Relaxed surfaces of Ga2GeSe (I-42d)

Miller indices refer to the conventional cell with roughly a = 5.8 Å, c = 11.7 Å. A slab's termination, or an adsorbate's site, needn't be the most stable one. Unless it was free, the lattice is the bulk crystal's, which may come from another functional.

A (305) slab (28 Ga, 14 Ge and 14 Se atoms), relaxed in r2SCAN+rVV10 with the first 21 atoms held:
56
Lattice="5.7071 0 0 -2.8536 22.4267 0 0 0 23.9373" pbc="T T F"
Ga -1.306 10.51 10.179
Ge 0 8.49 10.363
Ga 4.28 6.547 10.453
Se 0 4.45 10.729
Ga 4.159 2.43 10.913
Se 0 0.409 11.096
Ga 1.427 20.739 11.373
Ge 2.854 18.796 11.463
Ga 1.548 16.776 11.647
Ge 2.854 14.755 11.83
Ga 1.427 12.812 11.92
Se 2.854 10.715 12.197
Ga 1.306 8.695 12.381
Se 2.854 6.675 12.564
Ga 1.427 4.578 12.841
Ge 2.854 2.634 12.931
Ga 1.548 0.614 13.115
Ge 0 21.021 13.298
Ga -1.427 19.077 13.388
Se 0 16.98 13.665
Ga -1.548 14.96 13.848
Ge -2.515 22.353 6.618
Ge 3.174 18.406 7.011
Ga 4.386 1.347 7.49
Ga 1.932 20.473 7.615
Se 2.935 14.36 7.702
Ge 3.273 6.396 8.136
Se 2.964 10.383 8.101
Ga 1.911 16.614 8.053
Ga 1.726 12.386 8.531
Ga 1.812 8.213 8.826
Ga 1.321 0.305 8.902
Ge 2.747 2.305 8.909
Ga 1.885 4.615 8.984
Ga -1.663 18.647 9.344
Se -0.004 20.652 9.28
Se -0.016 16.608 9.637
Ga -1.459 14.546 9.879
Ge -0.093 12.577 10.027
Se 0.05 12.953 14.008
Ge -0.02 8.916 14.404
Ga 4.262 10.882 14.498
Ge -0.046 4.772 14.743
Ga 4.437 6.859 14.667
Ga 1.804 21.193 14.817
Ga 4.245 2.798 14.935
Se 0.133 0.783 15.223
Ga 1.973 16.89 15.243
Se 2.988 19.191 15.559
Ga 2.039 13.056 15.707
Ga 1.817 9.202 15.92
Ga 1.849 4.906 16.208
Ge 3.315 15.144 16.208
Se 2.933 7.068 16.63
Ge 3.129 11.112 16.679
Se 3.084 3.107 17.036

A (321) slab (28 Ga, 14 Ge and 14 Se atoms), relaxed in r2SCAN+rVV10 with the first 22 atoms held:
56
Lattice="7.0392 0 0 2.5106 17.018 0 0 0 25.4056" pbc="T T F"
Ga 3.643 6.701 10.595
Se 2.511 16.061 10.89
Ga 7.163 16.952 11.02
Se 3.618 9.158 11.282
Ga 8.27 10.009 11.578
Ge 4.726 2.255 11.675
Ga 2.436 2.97 11.937
Ge 8.344 12.37 12.067
Ga 6.055 13.126 12.163
Se 2.412 5.467 12.459
Ga 7.064 6.359 12.588
Se 6.03 15.583 12.851
Ga 3.643 16.433 13.146
Ge 7.138 8.68 13.243
Ga 4.849 9.394 13.505
Ge 1.206 1.777 13.635
Ga 5.956 2.532 13.731
Se 4.824 11.892 14.027
Ga 2.437 12.783 14.156
Se 5.932 4.989 14.419
Ga 3.544 5.84 14.715
Ge 2.511 15.104 14.811
Ge 9.364 16.335 6.856
Ga 5.016 0.717 7.7
Se 4.828 3.187 7.718
Se 8.574 14.057 7.935
Ge 2.714 6.756 8.249
Ga 2.753 4.325 8.506
Ga 6.319 14.33 8.753
Ga 0.996 0.179 8.893
Ge 5.84 16.636 8.979
Ga 7.536 7.083 9.193
Se 7.274 9.59 9.245
Se 1.192 2.705 9.639
Ga 5.878 3.558 9.986
Ga 5.206 10.543 9.986
Ge 4.811 12.912 10.017
Ga 2.444 13.606 10.254
Ge 5.928 5.905 10.513
Ge 3.635 8.241 15.285
Ga 1.361 9.072 15.288
Ga 7.18 15.492 15.304
Se 4.722 1.224 15.628
Ga 2.353 2.175 15.735
Se 8.482 11.433 16.001
Ge 2.265 4.557 16.33
Ga 6.04 12.014 16.357
Ga 5.352 9.451 16.607
Ga 4.105 15.41 16.583
Ga 7.027 5.451 16.749
Se 7.21 7.914 17.217
Ga 6.305 2.133 17.32
Ge 6.185 14.396 17.349
Se 1.305 0.783 17.53
Ga 4.086 4.455 17.842
Ge 6.245 4.13 18.778

A (305) slab (56 Ga, 28 Ge and 28 Se atoms), relaxed in r2SCAN+rVV10 with the first 44 atoms held:
112
Lattice="11.4143 0 0 -2.8536 22.4267 0 0 0 24.2141" pbc="T T F"
Se 0 12.94 10.272
Se 5.707 12.94 10.272
Ga 4.28 10.843 10.549
Ga 9.987 10.843 10.549
Ge 0 8.9 10.639
Ge 5.707 8.9 10.639
Ga 4.401 6.879 10.823
Ga 10.108 6.879 10.823
Ge 0 4.859 11.006
Ge 5.707 4.859 11.006
Ga 4.28 2.916 11.096
Ga 9.987 2.916 11.096
Se 0 0.819 11.373
Se 5.707 0.819 11.373
Ga 1.306 21.225 11.557
Ga 7.013 21.225 11.557
Se 2.854 19.205 11.74
Se 8.561 19.205 11.74
Ga 1.427 17.108 12.017
Ga 7.134 17.108 12.017
Ge 2.854 15.165 12.107
Ge 8.561 15.165 12.107
Ga 1.548 13.145 12.291
Ga 7.255 13.145 12.291
Ge 2.854 11.125 12.474
Ge 8.561 11.125 12.474
Ga 1.427 9.181 12.564
Ga 7.134 9.181 12.564
Se 2.854 7.084 12.841
Se 8.561 7.084 12.841
Ga 1.306 5.064 13.024
Ga 7.013 5.064 13.024
Se 2.854 3.044 13.208
Se 8.561 3.044 13.208
Ga 1.427 0.947 13.485
Ga 7.134 0.947 13.485
Ge 0 21.43 13.575
Ge 5.707 21.43 13.575
Ga -1.306 19.41 13.758
Ga 4.401 19.41 13.758
Ge 0 17.39 13.942
Ge 5.707 17.39 13.942
Ga -1.427 15.447 14.032
Ga 4.28 15.447 14.032
Se 0.23 4.384 6.806
Se 5.845 0.233 7.262
Se 0.086 0.409 7.29
Ge 3.156 18.695 7.266
Ge 8.847 18.79 7.256
Ge 8.932 14.769 7.646
Ga 10.458 2.571 7.679
Ge 3.223 14.727 7.653
Ga 4.245 1.736 7.936
Ga 1.722 20.473 8.011
Ga 7.493 20.669 7.984
Ga 1.962 16.797 8.235
Ga 7.685 16.866 8.209
Se 8.699 10.743 8.344
Se 2.991 10.712 8.353
Se 2.971 6.713 8.677
Se 8.73 6.774 8.657
Ga 1.932 12.983 8.704
Ga 7.631 13.022 8.687
Ga 1.286 4.824 8.931
Ge 8.536 2.681 9.108
Ga 1.784 8.745 9.101
Ga 7.492 8.791 9.11
Ga 1.503 0.602 9.324
Ge 2.645 2.791 9.296
Ga 7.287 0.61 9.373
Ga 7.44 4.806 9.373
Ga -1.497 19.037 9.474
Ga 4.231 19.032 9.484
Ge -0.044 20.997 9.542
Ge 5.691 20.984 9.526
Se 0.015 16.977 9.918
Se 5.729 16.978 9.918
Ga -1.652 14.999 9.988
Ga 4.06 14.993 9.992
Se -0.011 13.337 14.279
Se 5.697 13.344 14.27
Se 5.73 9.313 14.634
Ga 4.062 11.291 14.591
Ga 9.789 11.264 14.579
Se 0.026 9.288 14.653
Ga 10.558 2.966 14.941
Ge 5.612 5.178 14.998
Ge 0.019 5.242 15.101
Ga 4.233 7.204 15.108
Ga 9.973 7.186 15.098
Ga 7.538 21.74 15.073
Ga 1.822 21.826 15.119
Ga 7.519 17.544 15.437
Ga 1.819 17.561 15.433
Ga 4.458 3.023 15.487
Ge 6.129 1.226 15.74
Ge 0.443 1.106 15.799
Se 2.993 19.592 15.825
Se 8.705 19.565 15.839
Ga 1.931 13.277 15.873
Ga 7.633 13.296 15.851
Se 2.981 15.558 16.208
Se 8.692 15.555 16.215
Ga 7.674 9.469 16.308
Ga 7.233 6.22 16.382
Ga 2.029 9.413 16.35
Ga 1.954 5.446 16.563
Ge 3.234 11.534 16.923
Ge 8.914 11.536 16.908
Se 2.821 3.333 17.178
Ge 3.13 7.468 17.282
Ge 8.891 7.592 17.334

A (116) slab (24 Ga, 12 Ge and 12 Se atoms), relaxed in r2SCAN+rVV10 with the first 16 atoms held:
48
Lattice="8.0711 0 0 0 13.4103 0 0 0 23.0889" pbc="T T F"
Ge 0 4.961 10.441
Se 4.036 4.961 10.441
Ge 2.018 11.666 10.441
Se 6.053 11.666 10.441
Ga 5.968 0.775 10.838
Ga 4.121 7.48 10.838
Ga 2.103 0.62 10.912
Ga 7.986 7.326 10.912
Se 0 1.318 12.177
Ge 4.036 1.318 12.177
Se 2.018 8.023 12.177
Ge 6.053 8.023 12.177
Ga 3.95 3.682 12.648
Ga 0.086 3.837 12.574
Ga 6.139 10.388 12.648
Ga 1.932 10.542 12.574
Ge 1.283 5.425 6.622
Ge 0.735 12.131 6.622
Se 6.745 5.579 6.941
Se 3.344 12.284 6.941
Ga 0.029 0.804 7.667
Ga 1.989 7.509 7.667
Ga 3.992 0.944 7.904
Ga 6.097 7.649 7.904
Ge 6.111 1.878 8.598
Ge 3.978 8.584 8.598
Se 1.97 2.029 8.73
Se 0.048 8.734 8.73
Ga 1.888 4.674 9.003
Ga 0.13 11.379 9.003
Ga 6.183 4.282 9.148
Ga 3.906 10.987 9.148
Ge 2.065 4.444 13.912
Se 6.07 4.368 13.857
Se 4.019 11.073 13.857
Ge 8.023 11.149 13.912
Ga 4.154 0.323 14.408
Ga 5.935 7.028 14.408
Ga 7.901 0.041 14.611
Ga 2.188 6.746 14.611
Ga 1.141 2.91 15.488
Ga 0.877 9.615 15.488
Ga 6.734 2.563 15.578
Ga 3.355 9.268 15.578
Se 1.992 0.643 15.676
Se 0.026 7.348 15.676
Ge 5.909 0.391 16.127
Ge 4.18 7.096 16.127

A (112) slab (16 Ga, 8 Ge and 8 Se atoms), relaxed in r2SCAN+rVV10 with the first 12 atoms held:
32
Lattice="7.0392 0 0 0 8.0711 0 0 0 27.1661" pbc="T T F"
Ge 0 0 11.173
Ge 3.52 2.018 11.173
Se 0 4.036 11.173
Se 3.52 6.053 11.173
Ga 3.593 2.103 13.583
Ga 0.074 7.986 13.583
Ga 7.015 4.121 13.723
Ga 3.495 5.968 13.723
Se 4.726 0 14.48
Se 1.206 2.018 14.48
Ge 4.726 4.036 14.48
Ge 1.206 6.053 14.48
Ge 2.118 3.59 7.655
Ga 4.474 4.086 7.698
Ga 1.416 5.875 7.679
Ge 5.992 5.977 7.804
Ga 4.707 8.003 7.79
Se 2.306 0.081 7.85
Se 5.912 2.035 7.888
Ga 2.379 3.904 10.126
Ga 5.901 6.13 10.292
Ga 2.3 0.088 10.41
Ga 5.811 1.939 10.42
Ga 4.753 3.732 16.88
Ga 0.988 1.776 16.992
Ga 1.075 5.69 16.973
Ga 4.741 7.964 17.08
Ge 2.289 7.734 17.243
Se 2.293 3.744 17.84
Se 5.826 5.802 17.887
Ge 5.826 1.848 18.064
Ga 6.85 3.536 19.81

A (213) slab (20 Ga, 10 Ge and 10 Se atoms), relaxed in r2SCAN+rVV10 with the first 16 atoms held:
40
Lattice="7.0392 0 0 2.3136 12.5501 0 0 0 24.3516" pbc="T T F"
Ga 1.182 0.321 10.25
Ge 4.726 10.808 10.471
Ga 4.799 2.304 10.646
Ge 5.932 0.204 11.002
Ga 1.28 4.416 11.223
Se 2.412 2.151 11.534
Ga 4.701 6.325 11.89
Se 5.932 4.097 12.065
Ga 8.221 8.107 12.376
Ge 2.412 6.044 12.597
Ga 4.799 10.09 12.773
Ge 5.932 7.99 13.129
Ga 8.319 12.202 13.349
Se 2.412 9.937 13.66
Ga 2.388 1.561 14.016
Se 5.932 11.883 14.192
Se 6.824 11.443 7.263
Ga 3.63 1.002 7.677
Se 1.195 0.895 7.768
Ga 7.029 7.365 7.752
Ga 7.266 3.091 8.094
Ge 4.843 2.988 8.242
Ga 3.406 4.875 8.562
Ge 1.068 5.181 8.834
Se 4.728 6.874 9.341
Ga 3.479 8.944 9.693
Ga 7.03 11.111 9.659
Se 8.134 8.813 9.879
Ge 7.081 1.339 14.665
Ga 5.66 3.361 14.696
Ga 2.417 5.12 14.872
Ga 5.817 7.036 15.442
Ge 3.455 3.032 15.662
Se 7.079 5.028 15.832
Ga 2.585 9.198 16.149
Ge 7.142 8.902 16.214
Se 3.535 6.936 16.32
Ga 5.499 10.698 16.375
Ga 2.899 12.513 16.501
Ge 3.607 10.721 17.91

A (305) slab (56 Ga, 28 Ge and 28 Se atoms), relaxed in r2SCAN+rVV10 with the first 42 atoms held:
112
Lattice="5.7071 0 0 0 44.8534 0 0 0 24.2141" pbc="T T F"
Ga 1.427 17.108 10.366
Ga 4.28 39.535 10.366
Ge 2.854 15.165 10.456
Ge 0 37.592 10.456
Ga 1.548 13.145 10.639
Ga 4.401 35.571 10.639
Ge 2.854 11.125 10.823
Ge 0 33.551 10.823
Ga 1.427 9.181 10.913
Ga 4.28 31.608 10.913
Se 2.854 7.084 11.19
Se 0 29.511 11.19
Ga 1.306 5.064 11.373
Ga 4.159 27.491 11.373
Se 2.854 3.044 11.557
Se 0 25.471 11.557
Ga 1.427 0.947 11.833
Ga 4.28 23.373 11.833
Ge 0 21.43 11.924
Ge 2.854 43.857 11.924
Ga 4.401 19.41 12.107
Ga 1.548 41.837 12.107
Ge 0 17.39 12.291
Ge 2.854 39.816 12.291
Ga 4.28 15.447 12.381
Ga 1.427 37.873 12.381
Se 0 13.349 12.657
Se 2.854 35.776 12.657
Ga 4.159 11.329 12.841
Ga 1.306 33.756 12.841
Se 0 9.309 13.024
Se 2.854 31.736 13.024
Ga 4.28 7.212 13.301
Ga 1.427 29.639 13.301
Ge 0 5.269 13.391
Ge 2.854 27.695 13.391
Ga 4.401 3.249 13.575
Ga 1.548 25.675 13.575
Ge 0 1.228 13.758
Ga 1.427 21.712 13.848
Ge 2.854 23.655 13.758
Ga 4.28 44.139 13.848
Ge 3.137 2.686 7.066
Ge 0.162 25.31 7.07
Se 2.97 6.801 7.16
Ge 0.335 21.138 7.463
Ge 3.236 43.481 7.47
Se 4.927 29.741 7.608
Ga 2.364 9.248 7.738
Ga 1.894 4.648 7.839
Ga 4.445 27.188 7.883
Ga 2.008 0.75 8.023
Ga 4.796 23.293 7.985
Se 0.113 17.036 8.192
Se 2.982 39.443 8.177
Se 0.067 12.932 8.527
Ga 4.756 19.339 8.493
Se 3.034 35.435 8.495
Ga 1.92 41.741 8.517
Ge 0.152 8.965 8.856
Ga 4.275 10.782 8.896
Ga 4.647 15.003 8.919
Ge 2.99 31.027 8.91
Ga 1.799 37.461 8.933
Ga 4.558 6.923 8.994
Ga 1.241 29.292 9.067
Ga 1.802 33.289 9.068
Ga 4.289 2.893 9.232
Ge 0.016 4.847 9.346
Ga 1.298 25.274 9.285
Ge 2.618 27.283 9.401
Se 0.033 0.824 9.741
Se 2.849 23.283 9.737
Ga 1.197 21.296 9.799
Ga 4.067 43.711 9.809
Se 2.834 19.229 10.111
Se 5.7 41.641 10.115
Se 2.834 19.59 14.103
Se 5.7 42.032 14.099
Ga 1.197 17.524 14.415
Ga 4.067 39.962 14.405
Se 2.849 15.537 14.477
Se 0.033 37.996 14.473
Ge 2.618 11.537 14.813
Ga 1.298 13.546 14.929
Ge 0.016 33.973 14.868
Ga 4.289 35.927 14.982
Ga 1.802 5.531 15.147
Ga 1.241 9.528 15.147
Ga 4.558 31.897 15.22
Ga 1.799 1.359 15.281
Ge 2.99 7.793 15.305
Ga 4.647 23.817 15.295
Ga 4.275 28.038 15.318
Ge 0.152 29.855 15.358
Se 3.034 3.385 15.719
Ga 4.756 19.481 15.721
Se 0.067 25.888 15.687
Ga 1.92 41.932 15.697
Se 0.113 21.784 16.022
Se 2.982 44.23 16.037
Ga 4.796 15.527 16.229
Ga 2.008 38.07 16.191
Ga 4.445 11.632 16.331
Ga 1.894 34.171 16.375
Ga 2.364 29.572 16.476
Se 4.927 9.079 16.606
Ge 3.236 40.192 16.745
Ge 0.335 17.682 16.751
Ge 0.162 13.51 17.144
Se 2.97 32.019 17.054
Ge 3.137 36.134 17.148
